Relaxed surfaces of Sn3Mo15Se19 (P21/m)

Miller indices refer to the conventional cell with roughly a = 9.9 Å, b = 19.7 Å, c = 9.9 Å, beta = 119.8°. A slab's termination, or an adsorbate's site, needn't be the most stable one. Unless it was free, the lattice is the bulk crystal's, which may come from another functional.

A (10-1) slab with H added as an adsorbate (1 H, 30 Mo, 38 Se and 6 Sn atoms), relaxed in r2SCAN with the first 37 atoms held:
75
Lattice="9.9612 0 0 0 19.4548 0 0 0 25.7248" pbc="T T F"
Se 3.873 14.591 6.1
Se 0.868 12.449 6.258
Se 0.868 16.733 6.258
Mo 3.132 12.432 7.386
Mo 1.652 14.591 7.436
Mo 3.132 16.75 7.386
Se 5.487 12.308 8.427
Se 5.487 16.874 8.427
Se 2.518 10.31 8.648
Se 2.518 18.872 8.648
Mo 4.123 14.591 8.687
Mo 0.994 12.351 8.83
Mo 0.994 16.832 8.83
Se 8.761 10.781 8.902
Se 8.761 18.401 8.902
Se 9.527 14.591 8.955
Se 5.84 0.984 9.105
Se 5.84 8.743 9.105
Sn 2.27 2.019 9.482
Sn 2.27 7.709 9.482
Sn 6.827 14.591 9.845
Mo 3.341 12.353 9.97
Mo 3.341 16.829 9.97
Mo 8.124 1.03 10.215
Mo 8.124 8.697 10.215
Mo 1.837 14.591 10.172
Mo 6.636 10.847 10.387
Mo 6.636 18.336 10.387
Se 0.524 1.006 11.34
Se 7.352 3.146 11.325
Se 7.352 6.581 11.325
Se 0.524 8.722 11.34
Se 4.147 14.591 11.313
Mo 8.992 10.825 11.539
Se 1.192 12.465 11.539
Se 1.192 16.718 11.539
Mo 8.992 18.357 11.539
Mo 5.912 1.096 11.687
Se 3.748 2.734 11.687
Se 3.767 6.973 11.679
Mo 5.919 8.606 11.664
Se 4.372 10.654 11.773
Se 0.802 4.883 11.919
Se 7.525 12.855 11.901
Se 7.554 16.307 11.898
Se 4.422 18.446 11.888
Mo 8.268 1.122 12.84
Mo 8.278 8.592 12.83
Mo 6.781 18.423 13.01
Mo 3.115 4.863 13.055
Mo 6.721 10.743 13.051
Mo 1.596 2.636 13.254
Mo 1.648 7.127 13.263
Sn 8.094 4.882 13.385
Sn 2.666 17.43 13.741
Se 9.023 10.699 14.106
Se 9.063 18.475 14.121
Sn 3.931 11.712 14.198
Se 6.141 1.047 14.323
Se 5.39 4.834 14.265
Se 6.165 8.596 14.294
Mo 3.942 2.612 14.396
Mo 3.976 7.086 14.41
Mo 0.829 4.885 14.544
H 5.874 11.659 14.47
Se 2.401 0.584 14.572
Se 2.497 9.179 14.592
Se 9.413 2.6 14.798
Se 9.475 7.193 14.809
Mo 1.804 2.711 15.841
Mo 3.305 4.847 15.794
Mo 1.877 7.049 15.85
Se 4.067 2.698 16.968
Se 4.132 6.968 16.979
Se 1.083 4.88 17.125

A (10-1) slab (30 Mo, 38 Se and 6 Sn atoms), relaxed in r2SCAN with the first 37 atoms held:
74
Lattice="9.9612 0 0 0 19.4548 0 0 0 25.7248" pbc="T T F"
Se 3.873 14.591 6.1
Se 0.868 12.449 6.258
Se 0.868 16.733 6.258
Mo 3.132 12.432 7.386
Mo 1.652 14.591 7.436
Mo 3.132 16.75 7.386
Se 5.487 12.308 8.427
Se 5.487 16.874 8.427
Se 2.518 10.31 8.648
Se 2.518 18.872 8.648
Mo 4.123 14.591 8.687
Mo 0.994 12.351 8.83
Mo 0.994 16.832 8.83
Se 8.761 10.781 8.902
Se 8.761 18.401 8.902
Se 9.527 14.591 8.955
Se 5.84 0.984 9.105
Se 5.84 8.743 9.105
Sn 2.27 2.019 9.482
Sn 2.27 7.709 9.482
Sn 6.827 14.591 9.845
Mo 3.341 12.353 9.97
Mo 3.341 16.829 9.97
Mo 8.124 1.03 10.215
Mo 8.124 8.697 10.215
Mo 1.837 14.591 10.172
Mo 6.636 10.847 10.387
Mo 6.636 18.336 10.387
Se 0.524 1.006 11.34
Se 7.352 3.146 11.325
Se 7.352 6.581 11.325
Se 0.524 8.722 11.34
Se 4.147 14.591 11.313
Mo 8.992 10.825 11.539
Se 1.192 12.465 11.539
Se 1.192 16.718 11.539
Mo 8.992 18.357 11.539
Mo 5.913 1.099 11.687
Se 3.75 2.742 11.698
Se 3.753 6.99 11.704
Mo 5.916 8.63 11.662
Se 0.791 4.855 11.919
Se 4.398 10.694 11.855
Se 7.56 12.878 11.91
Se 7.551 16.309 11.897
Se 4.421 18.451 11.884
Mo 8.269 1.118 12.84
Mo 8.277 8.611 12.833
Mo 6.78 10.774 13.004
Mo 6.779 18.426 13.011
Mo 3.101 4.866 13.067
Mo 1.59 7.093 13.248
Mo 1.598 2.621 13.265
Sn 8.07 4.847 13.371
Sn 2.68 17.412 13.728
Se 9.032 10.715 14.117
Se 9.062 18.468 14.121
Se 6.14 1.055 14.324
Se 5.368 4.872 14.29
Se 6.159 8.577 14.346
Mo 3.943 2.625 14.406
Mo 3.901 7.097 14.414
Mo 0.815 4.865 14.549
Se 2.425 0.58 14.579
Se 2.243 9.187 14.599
Sn 4.416 10.774 14.708
Se 9.414 2.575 14.803
Se 9.405 7.139 14.799
Mo 1.806 2.697 15.844
Mo 3.277 4.865 15.803
Mo 1.801 7.024 15.849
Se 4.068 2.724 16.979
Se 4.055 7.022 16.987
Se 1.051 4.853 17.134

A (10-1) slab with N added as an adsorbate (30 Mo, 1 N, 38 Se and 6 Sn atoms), relaxed in r2SCAN with the first 37 atoms held:
75
Lattice="9.9612 0 0 0 19.4548 0 0 0 25.7248" pbc="T T F"
Se 3.873 14.591 6.1
Se 0.868 12.449 6.258
Se 0.868 16.733 6.258
Mo 3.132 12.432 7.386
Mo 1.652 14.591 7.436
Mo 3.132 16.75 7.386
Se 5.487 12.308 8.427
Se 5.487 16.874 8.427
Se 2.518 10.31 8.648
Se 2.518 18.872 8.648
Mo 4.123 14.591 8.687
Mo 0.994 12.351 8.83
Mo 0.994 16.832 8.83
Se 8.761 10.781 8.902
Se 8.761 18.401 8.902
Se 9.527 14.591 8.955
Se 5.84 0.984 9.105
Se 5.84 8.743 9.105
Sn 2.27 2.019 9.482
Sn 2.27 7.709 9.482
Sn 6.827 14.591 9.845
Mo 3.341 12.353 9.97
Mo 3.341 16.829 9.97
Mo 8.124 1.03 10.215
Mo 8.124 8.697 10.215
Mo 1.837 14.591 10.172
Mo 6.636 10.847 10.387
Mo 6.636 18.336 10.387
Se 0.524 1.006 11.34
Se 7.352 3.146 11.325
Se 7.352 6.581 11.325
Se 0.524 8.722 11.34
Se 4.147 14.591 11.313
Mo 8.992 10.825 11.539
Se 1.192 12.465 11.539
Se 1.192 16.718 11.539
Mo 8.992 18.357 11.539
Mo 5.924 1.103 11.675
Se 3.778 2.732 11.676
Se 3.756 6.989 11.687
Mo 5.915 8.631 11.687
Se 4.393 18.515 11.766
Se 0.812 4.843 11.908
Se 4.422 10.736 11.894
Se 7.554 12.873 11.914
Se 7.48 16.387 11.956
Mo 8.284 1.117 12.819
Mo 8.272 8.608 12.838
Mo 3.125 4.856 13.049
Mo 6.783 10.756 13.015
Mo 1.628 2.611 13.245
Mo 1.608 7.092 13.257
Sn 8.093 4.913 13.391
Mo 6.38 18.203 13.428
Sn 2.662 11.747 13.74
Se 9.069 10.711 14.12
Sn 3.287 17.353 14.138
Se 8.9 18.446 14.076
Se 6.223 1.138 14.296
Se 5.389 4.853 14.27
Se 6.146 8.672 14.325
Mo 3.958 2.616 14.391
Mo 3.955 7.097 14.395
Mo 0.851 4.846 14.535
Se 2.442 0.555 14.573
Se 2.427 9.133 14.579
N 5.342 17.494 14.631
Se 9.444 2.568 14.771
Se 9.426 7.142 14.799
Mo 1.846 2.683 15.833
Mo 3.31 4.856 15.787
Mo 1.821 7.009 15.84
Se 4.107 2.714 16.962
Se 4.085 7.001 16.966
Se 1.085 4.841 17.119

A (10-1) slab (30 Mo, 38 Se and 6 Sn atoms), relaxed in r2SCAN with the first 37 atoms held:
74
Lattice="9.9612 0 0 0 19.4548 0 0 0 25.7248" pbc="T T F"
Se 3.873 14.591 6.1
Se 0.868 12.449 6.258
Se 0.868 16.733 6.258
Mo 3.132 12.432 7.386
Mo 1.652 14.591 7.436
Mo 3.132 16.75 7.386
Se 5.487 12.308 8.427
Se 5.487 16.874 8.427
Se 2.518 10.31 8.648
Se 2.518 18.872 8.648
Mo 4.123 14.591 8.687
Mo 0.994 12.351 8.83
Mo 0.994 16.832 8.83
Se 8.761 10.781 8.902
Se 8.761 18.401 8.902
Se 9.527 14.591 8.955
Se 5.84 0.984 9.105
Se 5.84 8.743 9.105
Sn 2.27 2.019 9.482
Sn 2.27 7.709 9.482
Sn 6.827 14.591 9.845
Mo 3.341 12.353 9.97
Mo 3.341 16.829 9.97
Mo 8.124 1.03 10.215
Mo 8.124 8.697 10.215
Mo 1.837 14.591 10.172
Mo 6.636 10.847 10.387
Mo 6.636 18.336 10.387
Se 0.524 1.006 11.34
Se 7.352 3.146 11.325
Se 7.352 6.581 11.325
Se 0.524 8.722 11.34
Se 4.147 14.591 11.313
Mo 8.992 10.825 11.539
Se 1.192 12.465 11.539
Se 1.192 16.718 11.539
Mo 8.992 18.357 11.539
Mo 5.913 1.097 11.686
Se 3.751 2.736 11.686
Se 3.752 6.991 11.684
Mo 5.913 8.628 11.685
Se 0.796 4.865 11.911
Se 4.423 10.732 11.876
Se 7.552 12.873 11.9
Se 7.554 16.309 11.901
Se 4.419 18.448 11.888
Mo 8.269 1.12 12.839
Mo 8.268 8.609 12.837
Mo 6.783 10.755 13.009
Mo 6.781 18.425 13.01
Mo 3.107 4.865 13.052
Mo 1.602 2.628 13.257
Mo 1.602 7.105 13.253
Sn 8.079 4.864 13.379
Sn 2.698 11.753 13.736
Sn 2.667 17.438 13.747
Se 9.066 10.713 14.117
Se 9.066 18.472 14.121
Se 6.145 1.055 14.323
Se 5.378 4.866 14.268
Se 6.144 8.673 14.323
Mo 3.949 2.626 14.396
Mo 3.949 7.108 14.392
Mo 0.821 4.867 14.537
Se 2.426 0.586 14.58
Se 2.425 9.15 14.571
Se 9.418 2.584 14.799
Se 9.419 7.15 14.796
Mo 1.812 2.709 15.84
Mo 3.293 4.868 15.788
Mo 1.813 7.028 15.836
Se 4.076 2.726 16.967
Se 4.077 7.011 16.964
Se 1.072 4.87 17.124

A (10-1) slab with N added as an adsorbate (30 Mo, 1 N, 38 Se and 6 Sn atoms), relaxed in RPBE with the first 56 atoms held:
75
Lattice="10.2546 0 0 0 19.6772 0 0 0 25.8565" pbc="T T F"
Se 3.897 14.758 6.149
Se 0.874 12.593 6.333
Se 0.874 16.923 6.333
Mo 3.165 12.578 7.453
Mo 1.668 14.758 7.515
Mo 3.165 16.938 7.453
Se 5.558 12.465 8.494
Se 5.558 17.051 8.494
Se 2.555 10.436 8.729
Se 2.555 19.08 8.729
Mo 4.156 14.758 8.752
Mo 1.018 12.499 8.93
Mo 1.018 17.017 8.93
Se 8.994 10.964 8.989
Se 8.994 18.552 8.989
Se 6.061 0.956 9.123
Se 6.061 8.882 9.123
Se 9.849 14.758 9.055
Sn 2.168 2.058 9.553
Sn 2.168 7.781 9.553
Sn 6.985 14.758 9.855
Mo 3.401 12.494 10.057
Mo 3.401 17.021 10.057
Mo 8.337 1.004 10.246
Mo 8.337 8.834 10.246
Mo 1.878 14.758 10.277
Mo 6.823 10.998 10.457
Mo 6.823 18.517 10.457
Se 7.574 3.157 11.322
Se 7.574 6.682 11.322
Se 0.441 0.996 11.429
Se 0.441 8.842 11.429
Se 4.233 14.758 11.387
Mo 9.202 10.963 11.645
Mo 9.202 18.553 11.645
Mo 6.087 1.124 11.712
Se 3.832 2.773 11.698
Se 3.832 7.066 11.698
Mo 6.087 8.714 11.712
Se 1.202 12.612 11.658
Se 1.202 16.904 11.658
Se 4.594 10.835 11.927
Se 4.594 18.681 11.927
Se 0.802 4.919 11.97
Se 7.715 12.996 12.035
Se 7.715 16.52 12.035
Mo 8.466 1.16 12.899
Mo 8.466 8.679 12.899
Mo 3.157 4.919 13.079
Mo 6.952 10.843 13.111
Mo 6.952 18.673 13.111
Mo 1.634 2.656 13.3
Mo 1.634 7.183 13.3
Sn 8.304 4.919 13.501
Sn 2.866 11.897 13.803
Sn 2.866 17.619 13.803
N 9.061 10.52 13.612
Se 9.228 18.719 14.234
Se 5.438 4.927 14.305
Se 6.295 1.126 14.368
Mo 4.018 2.665 14.428
Mo 4.012 7.185 14.423
Se 6.307 8.699 14.365
Se 2.483 0.602 14.629
Mo 0.879 4.927 14.604
Se 2.466 9.253 14.626
Se 9.734 2.628 14.86
Se 9.727 7.224 14.862
Se 8.714 11.447 15.174
Mo 3.366 4.927 15.841
Mo 1.87 2.744 15.903
Mo 1.867 7.103 15.902
Se 4.161 2.763 17.023
Se 4.158 7.095 17.02
Se 1.135 4.924 17.207

A (10-1) slab with N added as an adsorbate (30 Mo, 1 N, 38 Se and 6 Sn atoms), relaxed in RPBE with the first 56 atoms held:
75
Lattice="10.2546 0 0 0 19.6772 0 0 0 25.8565" pbc="T T F"
Se 3.897 14.758 6.149
Se 0.874 12.593 6.333
Se 0.874 16.923 6.333
Mo 3.165 12.578 7.453
Mo 1.668 14.758 7.515
Mo 3.165 16.938 7.453
Se 5.558 12.465 8.494
Se 5.558 17.051 8.494
Se 2.555 10.436 8.729
Se 2.555 19.08 8.729
Mo 4.156 14.758 8.752
Mo 1.018 12.499 8.93
Mo 1.018 17.017 8.93
Se 8.994 10.964 8.989
Se 8.994 18.552 8.989
Se 6.061 0.956 9.123
Se 6.061 8.882 9.123
Se 9.849 14.758 9.055
Sn 2.168 2.058 9.553
Sn 2.168 7.781 9.553
Sn 6.985 14.758 9.855
Mo 3.401 12.494 10.057
Mo 3.401 17.021 10.057
Mo 8.337 1.004 10.246
Mo 8.337 8.834 10.246
Mo 1.878 14.758 10.277
Mo 6.823 10.998 10.457
Mo 6.823 18.517 10.457
Se 7.574 3.157 11.322
Se 7.574 6.682 11.322
Se 0.441 0.996 11.429
Se 0.441 8.842 11.429
Se 4.233 14.758 11.387
Mo 9.202 10.963 11.645
Mo 9.202 18.553 11.645
Mo 6.087 1.124 11.712
Se 3.832 2.773 11.698
Se 3.832 7.066 11.698
Mo 6.087 8.714 11.712
Se 1.202 12.612 11.658
Se 1.202 16.904 11.658
Se 4.594 10.835 11.927
Se 4.594 18.681 11.927
Se 0.802 4.919 11.97
Se 7.715 12.996 12.035
Se 7.715 16.52 12.035
Mo 8.466 1.16 12.899
Mo 8.466 8.679 12.899
Mo 3.157 4.919 13.079
Mo 6.952 10.843 13.111
Mo 6.952 18.673 13.111
Mo 1.634 2.656 13.3
Mo 1.634 7.183 13.3
Sn 8.304 4.919 13.501
Sn 2.866 11.897 13.803
Sn 2.866 17.619 13.803
Se 9.227 10.792 14.237
Se 9.23 18.722 14.233
Se 5.433 4.904 14.316
Se 6.291 1.141 14.364
Mo 3.976 2.64 14.404
Mo 4.018 7.174 14.422
Se 6.298 8.703 14.367
Mo 0.898 4.91 14.604
Se 2.484 9.233 14.63
Se 2.406 0.637 14.682
Se 9.788 2.615 14.848
Se 9.74 7.194 14.843
Mo 3.353 4.916 15.844
Mo 1.864 7.1 15.907
Mo 1.604 2.499 16.477
Se 4.13 2.75 16.956
Se 4.182 7.055 16.995
Se 1.11 4.968 17.228
N 1.12 1.719 17.876

A (10-1) slab (30 Mo, 38 Se and 6 Sn atoms), relaxed in RPBE with the first 56 atoms held:
74
Lattice="10.2546 0 0 0 19.6772 0 0 0 25.8565" pbc="T T F"
Se 3.897 14.758 6.149
Se 0.874 12.593 6.333
Se 0.874 16.923 6.333
Mo 3.165 12.578 7.453
Mo 1.668 14.758 7.515
Mo 3.165 16.938 7.453
Se 5.558 12.465 8.494
Se 5.558 17.051 8.494
Se 2.555 10.436 8.729
Se 2.555 19.08 8.729
Mo 4.156 14.758 8.752
Mo 1.018 12.499 8.93
Mo 1.018 17.017 8.93
Se 8.994 10.964 8.989
Se 8.994 18.552 8.989
Se 6.061 0.956 9.123
Se 6.061 8.882 9.123
Se 9.849 14.758 9.055
Sn 2.168 2.058 9.553
Sn 2.168 7.781 9.553
Sn 6.985 14.758 9.855
Mo 3.401 12.494 10.057
Mo 3.401 17.021 10.057
Mo 8.337 1.004 10.246
Mo 8.337 8.834 10.246
Mo 1.878 14.758 10.277
Mo 6.823 10.998 10.457
Mo 6.823 18.517 10.457
Se 7.574 3.157 11.322
Se 7.574 6.682 11.322
Se 0.441 0.996 11.429
Se 0.441 8.842 11.429
Se 4.233 14.758 11.387
Mo 9.202 10.963 11.645
Mo 9.202 18.553 11.645
Mo 6.087 1.124 11.712
Se 3.832 2.773 11.698
Se 3.832 7.066 11.698
Mo 6.087 8.714 11.712
Se 1.202 12.612 11.658
Se 1.202 16.904 11.658
Se 4.594 10.835 11.927
Se 4.594 18.681 11.927
Se 0.802 4.919 11.97
Se 7.715 12.996 12.035
Se 7.715 16.52 12.035
Mo 8.466 1.16 12.899
Mo 8.466 8.679 12.899
Mo 3.157 4.919 13.079
Mo 6.952 10.843 13.111
Mo 6.952 18.673 13.111
Mo 1.634 2.656 13.3
Mo 1.634 7.183 13.3
Sn 8.304 4.919 13.501
Sn 2.866 11.897 13.803
Sn 2.866 17.619 13.803
Se 9.23 10.791 14.232
Se 9.228 18.721 14.234
Se 5.44 4.919 14.303
Se 6.296 1.125 14.368
Mo 4.016 2.661 14.427
Mo 4.017 7.177 14.427
Se 6.297 8.715 14.37
Se 2.48 0.598 14.627
Mo 0.877 4.919 14.603
Se 2.482 9.24 14.627
Se 9.731 2.626 14.861
Se 9.732 7.213 14.86
Mo 3.366 4.919 15.843
Mo 1.869 2.739 15.903
Mo 1.869 7.099 15.902
Se 4.16 2.753 17.023
Se 4.159 7.085 17.023
Se 1.136 4.919 17.207

A (10-1) slab with S added as an adsorbate (30 Mo, 1 S, 38 Se and 6 Sn atoms), relaxed in r2SCAN with the first 37 atoms held:
75
Lattice="9.9612 0 0 0 19.4548 0 0 0 25.7248" pbc="T T F"
Se 3.873 14.591 6.1
Se 0.868 12.449 6.258
Se 0.868 16.733 6.258
Mo 3.132 12.432 7.386
Mo 1.652 14.591 7.436
Mo 3.132 16.75 7.386
Se 5.487 12.308 8.427
Se 5.487 16.874 8.427
Se 2.518 10.31 8.648
Se 2.518 18.872 8.648
Mo 4.123 14.591 8.687
Mo 0.994 12.351 8.83
Mo 0.994 16.832 8.83
Se 8.761 10.781 8.902
Se 8.761 18.401 8.902
Se 9.527 14.591 8.955
Se 5.84 0.984 9.105
Se 5.84 8.743 9.105
Sn 2.27 2.019 9.482
Sn 2.27 7.709 9.482
Sn 6.827 14.591 9.845
Mo 3.341 12.353 9.97
Mo 3.341 16.829 9.97
Mo 8.124 1.03 10.215
Mo 8.124 8.697 10.215
Mo 1.837 14.591 10.172
Mo 6.636 10.847 10.387
Mo 6.636 18.336 10.387
Se 0.524 1.006 11.34
Se 7.352 3.146 11.325
Se 7.352 6.581 11.325
Se 0.524 8.722 11.34
Se 4.147 14.591 11.313
Mo 8.992 10.825 11.539
Se 1.192 12.465 11.539
Se 1.192 16.718 11.539
Mo 8.992 18.357 11.539
Mo 5.908 1.066 11.676
Se 3.759 2.728 11.674
Se 3.76 7.001 11.674
Mo 5.909 8.661 11.676
Se 0.811 4.867 11.892
Se 4.452 10.776 11.894
Se 7.557 12.882 11.887
Se 7.556 16.301 11.887
Se 4.452 18.407 11.894
Mo 8.269 1.122 12.838
Mo 8.27 8.605 12.838
Mo 3.115 4.865 13.03
Mo 6.743 10.787 12.992
Mo 6.742 18.395 12.992
Mo 1.62 2.608 13.248
Mo 1.623 7.124 13.249
Sn 8.1 4.863 13.371
Se 5.394 4.863 14.237
Se 8.968 10.705 14.233
Se 8.968 18.477 14.232
Se 6.133 1.022 14.315
Se 6.135 8.705 14.316
Sn 1.053 12.622 14.32
Sn 1.051 16.555 14.323
Mo 3.952 2.619 14.39
Mo 3.955 7.11 14.39
S 9.519 14.59 14.448
Se 2.439 0.58 14.544
Mo 0.825 4.867 14.518
Se 2.444 9.151 14.546
Se 9.435 2.584 14.794
Se 9.443 7.157 14.799
Mo 1.848 2.666 15.823
Mo 3.29 4.864 15.767
Mo 1.853 7.066 15.825
Se 4.091 2.73 16.962
Se 4.096 6.997 16.962
Se 1.07 4.866 17.099

A (10-1) slab with S added as an adsorbate (30 Mo, 1 S, 38 Se and 6 Sn atoms), relaxed in r2SCAN with the first 37 atoms held:
75
Lattice="9.9612 0 0 0 19.4548 0 0 0 25.7248" pbc="T T F"
Se 3.873 14.591 6.1
Se 0.868 12.449 6.258
Se 0.868 16.733 6.258
Mo 3.132 12.432 7.386
Mo 1.652 14.591 7.436
Mo 3.132 16.75 7.386
Se 5.487 12.308 8.427
Se 5.487 16.874 8.427
Se 2.518 10.31 8.648
Se 2.518 18.872 8.648
Mo 4.123 14.591 8.687
Mo 0.994 12.351 8.83
Mo 0.994 16.832 8.83
Se 8.761 10.781 8.902
Se 8.761 18.401 8.902
Se 9.527 14.591 8.955
Se 5.84 0.984 9.105
Se 5.84 8.743 9.105
Sn 2.27 2.019 9.482
Sn 2.27 7.709 9.482
Sn 6.827 14.591 9.845
Mo 3.341 12.353 9.97
Mo 3.341 16.829 9.97
Mo 8.124 1.03 10.215
Mo 8.124 8.697 10.215
Mo 1.837 14.591 10.172
Mo 6.636 10.847 10.387
Mo 6.636 18.336 10.387
Se 0.524 1.006 11.34
Se 7.352 3.146 11.325
Se 7.352 6.581 11.325
Se 0.524 8.722 11.34
Se 4.147 14.591 11.313
Mo 8.992 10.825 11.539
Se 1.192 12.465 11.539
Se 1.192 16.718 11.539
Mo 8.992 18.357 11.539
Mo 5.914 1.098 11.688
Se 3.744 2.726 11.686
Se 3.74 6.978 11.687
Mo 5.898 8.624 11.654
Se 4.397 10.686 11.78
Se 0.789 4.859 11.927
Se 7.534 12.851 11.879
Se 7.553 16.303 11.89
Se 4.422 18.45 11.875
Mo 8.268 1.117 12.84
Mo 8.305 8.56 12.875
Mo 6.765 10.732 13.047
Mo 6.78 18.419 13.008
Mo 3.101 4.846 13.057
Mo 1.589 2.614 13.256
Mo 1.625 7.102 13.281
Sn 8.087 4.859 13.389
Sn 2.698 17.402 13.734
Se 9.164 10.604 14.059
Se 9.058 18.466 14.118
Se 6.188 8.459 14.215
Se 6.138 1.038 14.323
Se 5.377 4.806 14.261
Sn 3.782 11.825 14.274
Mo 3.938 2.586 14.394
Mo 3.96 7.061 14.42
Se 2.395 0.557 14.562
Mo 0.821 4.854 14.554
Se 2.477 9.135 14.608
Se 9.409 2.571 14.807
Se 9.458 7.144 14.844
S 5.987 11.727 15.175
Mo 1.802 2.676 15.845
Mo 3.298 4.815 15.798
Mo 1.862 7.017 15.861
Se 4.068 2.664 16.965
Se 4.122 6.938 16.984
Se 1.081 4.839 17.136

A (10-1) slab (30 Mo, 38 Se and 6 Sn atoms), relaxed in r2SCAN with the first 37 atoms held:
74
Lattice="9.9612 0 0 0 19.4548 0 0 0 25.7248" pbc="T T F"
Se 3.873 14.591 6.1
Se 0.868 12.449 6.258
Se 0.868 16.733 6.258
Mo 3.132 12.432 7.386
Mo 1.652 14.591 7.436
Mo 3.132 16.75 7.386
Se 5.487 12.308 8.427
Se 5.487 16.874 8.427
Se 2.518 10.31 8.648
Se 2.518 18.872 8.648
Mo 4.123 14.591 8.687
Mo 0.994 12.351 8.83
Mo 0.994 16.832 8.83
Se 8.761 10.781 8.902
Se 8.761 18.401 8.902
Se 9.527 14.591 8.955
Se 5.84 0.984 9.105
Se 5.84 8.743 9.105
Sn 2.27 2.019 9.482
Sn 2.27 7.709 9.482
Sn 6.827 14.591 9.845
Mo 3.341 12.353 9.97
Mo 3.341 16.829 9.97
Mo 8.124 1.03 10.215
Mo 8.124 8.697 10.215
Mo 1.837 14.591 10.172
Mo 6.636 10.847 10.387
Mo 6.636 18.336 10.387
Se 0.524 1.006 11.34
Se 7.352 3.146 11.325
Se 7.352 6.581 11.325
Se 0.524 8.722 11.34
Se 4.147 14.591 11.313
Mo 8.992 10.825 11.539
Se 1.192 12.465 11.539
Se 1.192 16.718 11.539
Mo 8.992 18.357 11.539
Mo 5.909 1.068 11.672
Se 3.761 2.731 11.678
Se 3.76 6.996 11.678
Mo 5.909 8.659 11.672
Se 0.808 4.863 11.899
Se 4.44 10.769 11.904
Se 7.565 12.881 11.899
Se 7.565 16.301 11.899
Se 4.44 18.413 11.904
Mo 8.26 1.13 12.836
Mo 8.261 8.597 12.836
Mo 3.115 4.863 13.039
Mo 6.743 10.779 12.979
Mo 6.743 18.403 12.979
Mo 1.61 2.621 13.252
Mo 1.611 7.105 13.251
Sn 8.088 4.865 13.36
Sn 1.482 11.702 14.134
Sn 1.477 17.478 14.135
Se 6.137 1.041 14.317
Se 5.389 4.863 14.261
Se 6.137 8.686 14.317
Se 8.961 10.633 14.282
Se 8.959 18.55 14.283
Mo 3.965 2.631 14.378
Mo 3.965 7.095 14.378
Mo 0.834 4.863 14.526
Se 2.465 0.57 14.567
Se 2.466 9.156 14.567
Se 9.42 2.6 14.788
Se 9.42 7.127 14.788
Mo 1.82 2.691 15.819
Mo 3.298 4.863 15.78
Mo 1.82 7.036 15.819
Se 4.085 7.007 16.95
Se 4.084 2.72 16.95
Se 1.085 4.863 17.113

A (10-1) slab with H added as an adsorbate (1 H, 30 Mo, 38 Se and 6 Sn atoms), relaxed in r2SCAN with the first 37 atoms held:
75
Lattice="9.9612 0 0 0 19.4548 0 0 0 25.7248" pbc="T T F"
Se 3.873 14.591 6.1
Se 0.868 12.449 6.258
Se 0.868 16.733 6.258
Mo 3.132 12.432 7.386
Mo 1.652 14.591 7.436
Mo 3.132 16.75 7.386
Se 5.487 12.308 8.427
Se 5.487 16.874 8.427
Se 2.518 10.31 8.648
Se 2.518 18.872 8.648
Mo 4.123 14.591 8.687
Mo 0.994 12.351 8.83
Mo 0.994 16.832 8.83
Se 8.761 10.781 8.902
Se 8.761 18.401 8.902
Se 9.527 14.591 8.955
Se 5.84 0.984 9.105
Se 5.84 8.743 9.105
Sn 2.27 2.019 9.482
Sn 2.27 7.709 9.482
Sn 6.827 14.591 9.845
Mo 3.341 12.353 9.97
Mo 3.341 16.829 9.97
Mo 8.124 1.03 10.215
Mo 8.124 8.697 10.215
Mo 1.837 14.591 10.172
Mo 6.636 10.847 10.387
Mo 6.636 18.336 10.387
Se 0.524 1.006 11.34
Se 7.352 3.146 11.325
Se 7.352 6.581 11.325
Se 0.524 8.722 11.34
Se 4.147 14.591 11.313
Mo 8.992 10.825 11.539
Se 1.192 12.465 11.539
Se 1.192 16.718 11.539
Mo 8.992 18.357 11.539
Mo 5.911 1.068 11.669
Se 3.762 2.736 11.701
Se 3.771 6.991 11.708
Mo 5.914 8.659 11.666
Se 0.822 4.871 11.945
Se 4.439 10.765 11.904
Se 7.565 12.878 11.901
Se 7.566 16.304 11.9
Se 4.439 18.416 11.905
Mo 8.266 1.138 12.838
Mo 8.268 8.587 12.835
Mo 6.746 10.775 12.974
Mo 6.746 18.406 12.975
Mo 3.14 4.865 13.079
Mo 1.614 2.617 13.274
Sn 8.085 4.846 13.349
Mo 1.615 7.103 13.277
Sn 1.442 11.725 14.126
Sn 1.45 17.463 14.13
Se 6.146 1.051 14.319
Se 5.402 4.871 14.32
Se 6.147 8.672 14.315
Se 8.954 10.626 14.296
Se 8.956 18.554 14.293
Mo 3.972 2.623 14.387
Mo 3.974 7.088 14.374
Se 2.475 0.566 14.579
Mo 0.879 4.868 14.577
Se 2.47 9.159 14.58
Se 9.432 2.611 14.808
Se 9.423 7.11 14.813
Mo 1.828 2.68 15.83
Mo 3.31 4.829 15.805
Mo 1.807 7.032 15.829
Se 4.102 2.68 16.961
Se 4.099 7.187 16.972
Se 1.122 4.867 17.165
H 4.329 5.676 17.342
